Relaxed structures: PbTiO3/NaTa0.5Sb0.5O3 on NaSbO3(001)

Each layer is strained to the substrate's lattice, and an alloy is one ordered cell. In a superlattice, the layers' middles were held while the interfaces relaxed.

Bulk NaTa0.5Sb0.5O3, strained in its (001) plane, started from a⁻a⁻c⁺ tilts (NaTa0.5Sb0.5O3), relaxed in r2SCAN:
{"group": "P2_1/c", "cell": {"a": 5.426, "b": 5.426, "c": 9.462, "beta": 124.99}, "sites": [["Na", "4e", 0.2528, 0.028, 0.2496], ["O", "4e", 0.1789, 0.0158, 0.7498], ["O", "4e", 0.2408, 0.7064, 0.5359], ["O", "4e", 0.3305, 0.2059, 0.5367], ["Sb", "2c", 0, 0, 0.5], ["Ta", "2b", 0.5, 0, 0]]}

Bulk NaTa0.5Sb0.5O3, strained in its (001) plane, started from a⁻a⁻c⁻ tilts (NaTa0.5Sb0.5O3), relaxed in r2SCAN:
{"group": "P-1", "cell": {"a": 5.426, "b": 5.426, "c": 5.455, "alpha": 119.41, "beta": 119.82, "gamma": 90.0}, "sites": [["Na", "2i", 0.256, 0.7505, 0.5004], ["O", "2i", 0.1754, 0.2679, 0.9421], ["O", "2i", 0.2684, 0.7677, 0.9431], ["O", "2i", 0.3091, 0.2502, 0.5004], ["Sb", "1e", 0.5, 0.5, 0], ["Ta", "1a", 0, 0, 0]]}

A superlattice of the two layers (11 Na, 72 O, 13 Pb, 5 Sb, 6 Ta and 13 Ti atoms), relaxed in r2SCAN:
120
Lattice="5.426 0 0 0 5.426 0 0.0012 -0.0014 47.5379" pbc="T T T"
Ta 5.421 5.383 0.033
O 3.859 1.161 0.134
Ti 2.667 2.669 0.108
O 4.272 3.844 0.142
Na 5.409 2.582 1.891
O 2.41 2.763 1.946
Na 2.711 5.294 1.884
O 0.327 0.072 1.958
O 3.808 1.086 3.616
O 4.326 3.808 3.615
Ta 2.717 2.705 3.891
Sb 5.415 5.419 3.893
O 1.593 4.301 4.15
O 1.104 1.588 4.152
Na 2.693 0.147 5.816
O 3.1 2.624 5.827
Na 0.017 2.861 5.815
O 5.039 5.332 5.82
O 1.119 1.596 7.467
O 1.601 4.306 7.474
Ta 0 0 7.752
Sb 2.713 2.713 7.752
O 3.826 1.12 8.03
O 4.308 3.83 8.036
O 0.385 0.086 9.691
Na 5.409 2.561 9.693
O 2.329 2.799 9.688
Na 2.731 5.274 9.687
O 3.832 1.117 11.343
O 4.314 3.833 11.35
Sb 0.001 0 11.628
Ta 2.714 2.713 11.628
O 1.113 1.593 11.906
O 1.595 4.309 11.912
Na 2.696 0.152 13.569
O 3.099 2.627 13.567
Na 0.018 2.865 13.563
O 5.042 5.34 13.564
O 1.113 1.596 15.214
O 1.603 4.309 15.251
Ta 5.417 0.005 15.5
Sb 2.714 2.71 15.498
O 3.808 1.103 15.75
O 4.316 3.818 15.782
O 0.327 0.121 17.444
O 2.364 2.749 17.431
Na 2.709 5.291 17.429
Na 0.002 2.59 17.452
O 4.311 3.836 19.144
O 3.805 1.102 19.175
Sb 0.001 0.009 19.387
Ta 2.703 2.719 19.384
O 1.615 4.343 19.502
O 1.073 1.637 19.64
O 2.927 2.734 21.349
O 5.221 5.323 21.35
Pb 2.736 0.061 21.547
Na 0.015 2.812 21.55
O 1.227 1.46 23.233
O 1.431 4.145 23.321
Ti 0.036 0.063 23.372
O 3.922 1.215 23.435
Ti 2.767 2.774 23.357
O 4.154 3.962 23.46
Pb 0.071 2.8 25.35
Pb 2.776 0.084 25.394
O 2.619 2.654 25.378
O 0.057 5.423 25.362
O 3.926 4.185 27.35
Ti 0.042 0.047 27.387
O 1.502 1.183 27.425
O 4.187 1.456 27.358
Ti 2.736 2.761 27.374
O 1.185 3.886 27.393
Pb 2.749 0.04 29.401
O 2.717 2.699 29.395
Pb 0.024 2.754 29.391
O 5.402 5.397 29.393
Ti 0.001 -0.001 31.402
O 3.912 1.197 31.403
O 1.199 1.515 31.402
Ti 2.714 2.712 31.402
O 4.229 3.91 31.403
O 1.516 4.228 31.402
O 0.002 -0.001 33.419
Pb 2.714 -0.001 33.419
Pb 0.001 2.712 33.419
O 2.713 2.712 33.419
Ti 0.001 -0.001 35.436
O 1.516 1.197 35.437
O 4.229 1.514 35.435
Ti 2.714 2.712 35.436
O 1.199 3.91 35.437
O 3.912 4.227 35.435
Pb 2.714 -0.001 37.453
O 5.426 -0.001 37.453
Pb 0.001 2.712 37.453
O 2.715 2.712 37.453
O 1.185 1.543 39.448
O 1.527 4.265 39.445
Ti 0.004 5.398 39.426
O 3.925 1.223 39.479
Ti 2.705 2.683 39.496
O 4.228 3.942 39.476
O 2.675 2.756 41.445
O 0.05 0.032 41.481
Pb 5.426 2.656 41.462
Pb 2.7 5.36 41.462
O 4.219 1.521 43.433
O 3.939 4.235 43.429
Ti 5.41 5.391 43.418
O 1.468 1.272 43.533
O 1.251 3.994 43.532
Ti 2.718 2.675 43.557
O 5.306 0.012 45.535
O 2.842 2.743 45.466
Pb 5.405 2.669 45.454
Pb 2.705 5.374 45.458
O 1.163 1.575 47.371
O 1.596 4.27 47.383
